Relaxed structures from a DFT study of these cases:
- solid Zn(C11H22N2PS2)2 (C11H22N2PS2 has SMILES CC(C)P([S-])(=NC(=S)N1CCCC1)C(C)C); molecular crystal, 4 formula units per primitive cell, an ordered model of a disordered crystal
- gaseous Zn(C11H22N2PS2)2 (C11H22N2PS2 has SMILES CC(C)P([S-])(=NC(=S)N1CCCC1)C(C)C); 4 formula units per primitive cell, an ordered model of a disordered crystal

They can include metastable forms, forms that only their symmetry keeps from distorting, and reference structures, such as a clean host or a free molecule. Many lattices were held, and may come from another functional.

The crystal (Zn(C11H22N2PS2)2), relaxed in rev-vdW-DF2 with the lattice free:
{"group": "P2_1/c", "cell": {"a": 13.741, "b": 15.159, "c": 14.703, "beta": 101.29}, "sites": [["C", "4e", 0.0088, 0.6276, 0.6914], ["C", "4e", 0.0184, 0.1474, 0.5144], ["C", "4e", 0.038, 0.6803, 0.3343], ["C", "4e", 0.0431, 0.0537, 0.871], ["C", "4e", 0.062, 0.574, 0.1338], ["C", "4e", 0.1053, 0.093, 0.9599], ["C", "4e", 0.1205, 0.0724, 0.4209], ["C", "4e", 0.1288, 0.1591, 0.5572], ["C", "4e", 0.1338, 0.6264, 0.3594], ["C", "4e", 0.175, 0.6253, 0.4641], ["C", "4e", 0.1802, 0.1475, 0.4743], ["C", "4e", 0.2717, 0.1964, 0.2443], ["C", "4e", 0.2828, 0.6526, 0.9026], ["C", "4e", 0.3178, 0.5602, 0.8822], ["C", "4e", 0.368, 0.6867, 0.978], ["C", "4e", 0.3811, 0.2197, 0.2488], ["C", "4e", 0.3908, 0.1308, 0.0432], ["C", "4e", 0.3965, 0.0683, 0.1256], ["C", "4e", 0.4245, 0.2332, 0.8398], ["C", "4e", 0.4504, 0.5177, 0.6124], ["C", "4e", 0.4614, 0.6498, 0.9492], ["C", "4e", 0.4837, 0.5145, 0.8582], ["H", "4e", 0.0123, 0.6853, 0.2589], ["H", "4e", 0.0135, 0.5082, 0.6112], ["H", "4e", 0.018, 0.711, 0.0078], ["H", "4e", 0.0226, 0.1513, 0.1361], ["H", "4e", 0.0237, 0.6155, 0.9379], ["H", "4e", 0.0469, 0.1708, 0.7865], ["H", "4e", 0.0514, 0.7475, 0.3622], ["H", "4e", 0.0535, 0.6684, 0.6527], ["H", "4e", 0.0568, 0.1335, 0.9947], ["H", "4e", 0.0574, 0.6015, 0.7539], ["H", "4e", 0.12, 0.5995, 0.5027], ["H", "4e", 0.1227, 0.0694, 0.3466], ["H", "4e", 0.1417, 0.043, 0.0093], ["H", "4e", 0.1435, 0.2232, 0.5919], ["H", "4e", 0.1443, 0.0078, 0.4526], ["H", "4e", 0.1534, 0.1073, 0.6095], ["H", "4e", 0.1636, 0.1364, 0.9429], ["H", "4e", 0.1719, 0.2077, 0.431], ["H", "4e", 0.1901, 0.6562, 0.3243], ["H", "4e", 0.1933, 0.6931, 0.4889], ["H", "4e", 0.2113, 0.6509, 0.9257], ["H", "4e", 0.2307, 0.2431, 0.7552], ["H", "4e", 0.2364, 0.1679, 0.1769], ["H", "4e", 0.243, 0.5852, 0.4815], ["H", "4e", 0.2597, 0.1322, 0.4947], ["H", "4e", 0.2646, 0.1488, 0.2992], ["H", "4e", 0.2751, 0.6939, 0.8397], ["H", "4e", 0.2875, 0.5362, 0.8117], ["H", "4e", 0.3009, 0.5112, 0.9325], ["H", "4e", 0.3207, 0.0524, 0.136], ["H", "4e", 0.3491, 0.1916, 0.0507], ["H", "4e", 0.3534, 0.0974, 0.9793], ["H", "4e", 0.3612, 0.6601, 0.0463], ["H", "4e", 0.3704, 0.7409, 0.4828], ["H", "4e", 0.3885, 0.2362, 0.6906], ["H", "4e", 0.3891, 0.1682, 0.8405], ["H", "4e", 0.4093, 0.2286, 0.3992], ["H", "4e", 0.4133, 0.5505, 0.5478], ["H", "4e", 0.4511, 0.5639, 0.6703], ["H", "4e", 0.4659, 0.1497, 0.0345], ["H", "4e", 0.4722, 0.0046, 0.8935], ["H", "4e", 0.4802, 0.1317, 0.4912], ["H", "4e", 0.4925, 0.6969, 0.9053], ["H", "4e", 0.4948, 0.7235, 0.6516], ["N", "4e", 0.0187, 0.0919, 0.4325], ["N", "4e", 0.0471, 0.5244, 0.2042], ["N", "4e", 0.4259, 0.5707, 0.8949], ["N", "4e", 0.4405, 0.0574, 0.3183], ["P", "4e", 0.1171, 0.5153, 0.3061], ["P", "4e", 0.4552, 0.1217, 0.2353], ["S", "4e", 0.1732, 0.6223, 0.1167], ["S", "4e", 0.2507, 0.0443, 0.8136], ["S", "4e", 0.3912, 0.0464, 0.6272], ["S", "4e", 0.4068, 0.6665, 0.276], ["Zn", "4e", 0.3089, 0.5496, 0.2078]]}

A free molecule (22 C, 44 H, 4 N, 2 P, 4 S and 1 Zn atoms), relaxed in rev-vdW-DF2:
77
pbc="F F F"
H -5.318 1.123 -2.827
H -3.968 1.45 -1.703
H -4.86 -0.091 -1.599
H -4.548 -1.881 -3.481
H -3.58 -1.469 -4.923
H -5.111 -0.623 -4.611
H -0.023 0.274 -4.453
H -1.476 -0.194 -5.375
H 0.025 -1.134 -5.545
H 0.785 -2.736 -3.742
H -0.033 -2.775 -2.156
H 0.916 -1.347 -2.635
H 4.951 -0.854 1.221
H 4.749 0.276 2.585
H 6.32 0.17 1.735
H 6.549 0.938 -0.617
H 5.288 1.899 -1.42
H 5.085 0.138 -1.243
H 4.223 3.993 -0.424
H 2.699 4.886 -0.606
H 3.128 4.186 0.974
H 1.936 3.316 -2.541
H 1.959 1.552 -2.295
H 3.49 2.46 -2.419
H -2.089 -4.81 1.289
H -2.745 -3.428 2.196
H -5.045 -3.057 -0.664
H -3.946 -3.948 -1.738
H 3.092 1.553 4.839
H 3.188 3.148 4.066
H -0.445 3.262 4.42
H -0.587 1.493 4.527
H -4.193 -5.773 2.074
H -5.03 -4.205 1.948
H -4.067 -5.957 -0.388
H -5.72 -5.345 -0.135
H 1.844 4.195 5.796
H 2.683 2.975 6.786
H -0.036 2.947 6.807
H 0.795 1.397 6.524
H -3.108 0.808 -3.967
H -1.651 -2.318 -4.041
H 5.079 2.219 1.041
H 1.37 2.833 -0.208
N -2.651 -1.756 -1.432
N 2.56 1.646 2.072
S -0.901 -2.046 0.714
S -0.207 1.608 1.806
S -1.05 0.983 -1.69
S 2.314 -0.458 -0.232
C -2.285 -2.346 -0.308
C 1.35 1.795 2.588
N -3.093 -3.358 0.108
N 1.308 2.187 3.887
C -4.468 0.669 -2.293
C -4.219 -1.054 -4.129
C -0.604 -0.583 -4.827
C 0.235 -2.129 -3.005
C 5.226 0.141 1.605
C 5.46 1.047 -0.747
C 3.166 4.019 -0.113
C 2.462 2.493 -2.029
C -2.944 -4.111 1.358
C -4.24 -3.815 -0.687
C 2.529 2.486 4.648
C 0.095 2.337 4.699
C -4.277 -4.857 1.473
C -4.656 -5.114 0.01
C 1.996 3.112 5.939
C 0.643 2.414 6.127
C -3.511 0.023 -3.301
C -0.996 -1.507 -3.671
C 4.799 1.236 0.621
C 2.428 2.737 -0.519
P -2.036 -0.639 -2.416
P 2.962 1.306 0.532
Zn 0.032 -0.01 0.138

A free molecule (22 C, 44 H, 4 N, 2 P, 4 S and 1 Zn atoms), relaxed in rev-vdW-DF2:
77
pbc="F F F"
H 2.639 -0.036 5.515
H 1.788 -0.735 4.108
H 1.123 0.702 4.928
H 2.346 3.005 4.669
H 3.913 3.065 3.818
H 3.773 2.189 5.358
H 4.302 1.198 0.313
H 4.909 1.96 1.807
H 4.889 2.882 0.286
H 2.74 3.8 -0.67
H 1.162 3.35 0.036
H 2.14 2.128 -0.813
H -1.934 -1.199 -4.937
H -1.018 -0.888 -6.443
H -0.977 0.296 -5.108
H 1.467 -0.881 -6.442
H 2.409 -1.493 -5.066
H 1.675 0.128 -4.989
H 2 -3.773 -3.949
H 2.311 -4.503 -2.36
H 0.636 -4.342 -2.945
H 3.364 -1.675 -3.18
H 3.601 -2.379 -1.564
H 2.834 -0.781 -1.73
H -0.754 3.096 4.954
H 0.03 4.338 3.955
H -2.943 4.176 1.845
H -3.373 2.545 2.407
H -3.836 -3.034 -3.376
H -2.603 -4.311 -3.321
H -3.231 -4.407 0.279
H -3.889 -2.756 0.302
H -2.094 5.037 5.589
H -1.934 5.757 3.969
H -3.594 3.277 4.711
H -4.183 4.736 3.875
H -4.039 -5.801 -2.051
H -5.277 -4.979 -3.032
H -5.55 -4.869 -0.33
H -5.685 -3.336 -1.228
H 3.779 0.595 3.374
H 2.958 3.549 1.799
H 0.162 -2.566 -5.026
H 1.193 -2.62 -1.201
N 0.594 2.191 2.651
N -1.226 -2.252 -2.633
S -1.367 1.785 0.717
S -1.237 -2.037 0.137
S 1.831 -0.342 1.182
S 0.286 0.472 -2.345
C -0.628 2.378 2.185
C -1.781 -2.511 -1.459
N -1.425 3.176 2.943
N -2.897 -3.283 -1.492
C 2.053 0.204 4.614
C 3.248 2.426 4.419
C 4.337 2.139 0.884
C 2.19 3.002 -0.144
C -1.005 -0.778 -5.347
C 1.524 -0.904 -5.342
C 1.62 -3.85 -2.917
C 2.912 -1.779 -2.182
C -0.931 3.842 4.156
C -2.84 3.465 2.686
C -3.417 -3.842 -2.748
C -3.73 -3.636 -0.337
C -2.064 4.808 4.515
C -3.313 4.078 4.007
C -4.495 -4.822 -2.277
C -5.009 -4.173 -0.986
C 2.868 1.127 3.7
C 2.919 2.65 1.156
C 0.228 -1.491 -4.777
C 1.551 -2.476 -2.239
P 1.93 1.444 2.145
P 0.164 -1.464 -2.938
Zn -0.119 0.005 -0.073
